Relaxed point defects in TaTi2B6 (P6/mmm)

Each is one defect in a periodic cell, named by the atoms that it adds and removes. Nearby atoms may have rearranged, and its site needn't be the most stable one. Unless it was free, the lattice is the bulk crystal's, which may come from another functional.

Cu in place of one Ti atom (B54CuTa9Ti17), relaxed in r2SCAN:
81
Lattice="7.9209 -4.5732 -3.2469 0 9.1463 -3.2469 7.9209 4.5732 3.2469" pbc="T T T"
B 7.034 3.038 -4.868
B 8.805 3.039 -4.868
B 6.152 4.576 -4.864
B 9.687 4.578 -4.866
B 7.035 6.111 -4.866
B 8.798 6.11 -4.861
Ta 7.918 -4.558 -3.246
Cu 8.181 -1.379 -3.248
Ta 5.293 -0.01 -3.246
Ti 7.92 1.519 -3.245
Ti 5.285 3.041 -3.246
Ti 10.557 3.045 -3.246
Ta 7.919 4.569 -3.24
Ti 5.277 6.095 -3.24
Ti 10.561 6.097 -3.242
Ti 2.636 7.629 -3.246
Ti 7.918 7.62 -3.223
Ti 13.204 7.627 -3.245
Ta 5.276 9.147 -3.24
Ta 10.566 9.149 -3.242
B 4.399 -1.534 -1.617
B 6.17 -1.536 -1.619
B 9.678 -1.536 -1.599
B 11.444 -1.533 -1.619
B 3.507 0 -1.621
B 7.05 -0.009 -1.614
B 8.789 0.003 -1.599
B 12.336 0.002 -1.623
B 4.394 1.533 -1.621
B 6.168 1.527 -1.619
B 9.675 1.531 -1.619
B 11.45 1.536 -1.623
B 1.758 3.036 -1.646
B 3.523 3.036 -1.625
B 7.034 3.03 -1.622
B 8.808 3.032 -1.621
B 12.321 3.038 -1.627
B 14.092 3.037 -1.625
B 0.868 4.578 -1.646
B 4.409 4.57 -1.624
B 6.146 4.566 -1.623
B 9.696 4.567 -1.622
B 11.434 4.569 -1.624
B 14.971 4.566 -1.631
B 1.751 6.106 -1.625
B 3.522 6.107 -1.624
B 7.031 6.103 -1.623
B 8.81 6.103 -1.622
B 12.321 6.105 -1.624
B 14.09 6.102 -1.626
B 4.387 7.612 -1.623
B 6.161 7.611 -1.623
B 9.68 7.611 -1.622
B 11.453 7.611 -1.622
B 3.501 9.15 -1.622
B 12.34 9.149 -1.62
B 7.05 9.151 -1.622
B 8.791 9.151 -1.622
B 4.389 10.685 -1.621
B 6.163 10.686 -1.622
B 9.678 10.686 -1.622
B 11.452 10.685 -1.62
Ti 2.635 1.527 0.002
Ti 7.92 1.525 0.005
Ti 13.211 1.53 0.002
Ti 5.275 3.047 0.001
Ti 10.567 3.048 0.002
Ta 2.649 4.578 0
Ta 7.92 4.573 -0.004
Ti 5.274 6.094 -0.009
Ti 10.571 6.09 -0.006
Ti 7.917 7.62 -0.022
Ta 5.28 9.145 -0.004
Ta 10.559 9.145 -0.002
Ti 7.92 10.683 -0.006
B 7.034 3.044 1.622
B 8.807 3.044 1.623
B 6.151 4.578 1.62
B 9.69 4.578 1.621
B 7.036 6.112 1.622
B 8.8 6.11 1.616

Cu in place of one Ta atom (B54CuTa8Ti18), relaxed in r2SCAN:
81
Lattice="7.9209 -4.5732 -3.2469 0 9.1463 -3.2469 7.9209 4.5732 3.2469" pbc="T T T"
B 7.041 3.054 -4.877
B 8.794 3.051 -4.873
B 6.165 4.571 -4.877
B 9.684 4.572 -4.86
B 7.04 6.09 -4.873
B 8.801 6.1 -4.86
Ti 7.921 -1.534 -3.244
Ta 5.285 -0.009 -3.246
Ta 10.557 -0.007 -3.246
Ti 7.92 1.523 -3.24
Ti 5.28 3.049 -3.242
Ti 10.559 3.049 -3.244
Ta 2.635 4.582 -3.246
Ta 7.918 4.572 -3.219
Ta 13.206 4.581 -3.245
Ti 5.279 6.097 -3.24
Ti 10.563 6.099 -3.242
Ti 2.632 7.627 -3.244
Ti 7.92 7.619 -3.244
Ti 13.215 7.63 -3.244
Ta 5.273 9.146 -3.246
Ta 10.57 9.146 -3.245
B 4.395 -1.537 -1.622
B 6.171 -1.547 -1.619
B 9.672 -1.544 -1.619
B 11.45 -1.534 -1.623
B 3.499 -0.002 -1.626
B 7.052 -0.01 -1.622
B 8.79 -0.009 -1.622
B 12.346 -0.002 -1.627
B 4.388 1.53 -1.623
B 6.163 1.528 -1.623
B 9.678 1.528 -1.622
B 11.455 1.529 -1.623
B 1.748 3.032 -1.626
B 3.519 3.035 -1.623
B 7.03 3.03 -1.622
B 8.811 3.03 -1.622
B 12.324 3.034 -1.623
B 14.095 3.028 -1.626
B 0.866 4.575 -1.622
B 4.405 4.574 -1.623
B 6.139 4.573 -1.622
B 9.701 4.573 -1.622
B 11.436 4.573 -1.622
B 14.974 4.574 -1.622
B 1.746 6.118 -1.619
B 3.517 6.113 -1.622
B 7.03 6.116 -1.622
B 8.811 6.115 -1.622
B 12.324 6.112 -1.621
B 14.094 6.117 -1.617
B 4.387 7.617 -1.622
B 6.163 7.618 -1.622
B 9.678 7.617 -1.622
B 11.455 7.617 -1.621
B 3.499 9.148 -1.619
B 12.345 9.147 -1.617
B 7.052 9.156 -1.623
B 8.789 9.156 -1.623
B 4.396 10.683 -1.623
B 6.171 10.692 -1.627
B 9.67 10.692 -1.626
B 11.448 10.681 -1.622
Cu 0.232 0.13 -0.001
Ti 2.643 1.526 -0.001
Ti 7.92 1.525 -0.002
Ti 13.216 1.515 0
Ti 5.281 3.049 -0.005
Ti 10.563 3.047 -0.003
Ta 7.918 4.572 -0.025
Ti 5.281 6.097 -0.002
Ti 10.559 6.096 0
Ti 7.92 7.624 -0.003
Ti 7.92 10.688 0
B 7.041 3.055 1.633
B 8.796 3.052 1.628
B 6.166 4.57 1.633
B 9.684 4.571 1.615
B 7.041 6.091 1.628
B 8.801 6.101 1.615

Cu in place of one B atom (B53CuTa9Ti18), relaxed in r2SCAN:
81
Lattice="7.9209 -4.5732 -3.2469 0 9.1463 -3.2469 7.9209 4.5732 3.2469" pbc="T T T"
B 8.733 2.932 -4.869
B 7.013 3.025 -4.868
B 6.149 4.575 -4.869
Cu 9.715 4.575 -4.869
B 7.013 6.124 -4.871
B 8.733 6.217 -4.87
Ti 2.671 7.577 -3.285
Ti 7.914 -1.514 -3.25
Ta 5.282 0.002 -3.246
Ti 7.914 1.517 -3.242
Ti 5.277 3.049 -3.243
Ti 10.593 3.004 -3.206
Ta 2.644 4.571 -3.247
Ta 7.872 4.575 -3.212
Ti 5.282 6.099 -3.246
Ti 10.592 6.146 -3.206
Ti 7.919 7.636 -3.242
Ti 13.203 7.624 -3.246
B 4.394 -1.53 -1.625
B 6.155 -1.526 -1.627
B 9.673 -1.512 -1.621
B 11.45 -1.535 -1.622
B 3.511 0.004 -1.617
B 7.058 0.003 -1.626
B 8.793 0.017 -1.621
B 12.334 0 -1.623
B 4.401 1.537 -1.625
B 6.17 1.538 -1.624
B 9.677 1.541 -1.619
B 11.451 1.535 -1.619
B 1.756 3.036 -1.625
B 3.53 3.041 -1.626
B 7.035 3.038 -1.619
B 8.808 3.042 -1.628
B 12.322 3.039 -1.62
B 14.091 3.039 -1.621
B 0.872 4.56 -1.624
B 4.413 4.576 -1.621
B 6.146 4.576 -1.616
B 9.696 4.575 -1.643
B 11.432 4.573 -1.628
B 14.979 4.573 -1.619
B 1.752 6.088 -1.623
B 3.529 6.112 -1.622
B 7.041 6.109 -1.618
B 8.812 6.109 -1.628
B 12.315 6.107 -1.619
B 14.076 6.103 -1.618
B 4.426 7.603 -1.621
B 6.185 7.606 -1.62
B 9.677 7.615 -1.62
B 11.451 7.614 -1.619
B 3.662 9.148 -1.622
B 7.059 9.148 -1.622
B 8.794 9.148 -1.622
B 12.335 9.148 -1.622
B 4.426 10.693 -1.623
B 6.185 10.69 -1.625
B 9.677 10.681 -1.625
B 11.451 10.682 -1.626
Ta 5.302 0.005 -0.007
Ta 10.565 0.006 0.002
Ti 7.925 1.528 0
Ti 13.198 1.528 -0.001
Ti 2.672 1.572 -0.039
Ti 5.287 3.053 0
Ti 10.564 3.051 0.002
Ta 2.643 4.575 0.001
Ta 7.923 4.575 0.001
Ti 5.287 6.097 0.002
Ti 10.564 6.099 0.001
Ti 7.925 7.622 0.002
Ta 5.302 9.145 0.009
Ti 7.919 10.66 -0.003
B 7.041 3.04 1.62
B 8.812 3.04 1.63
B 6.146 4.574 1.618
B 9.696 4.575 1.645
B 7.035 6.112 1.622
B 8.808 6.107 1.63
Ta 7.872 4.575 3.214
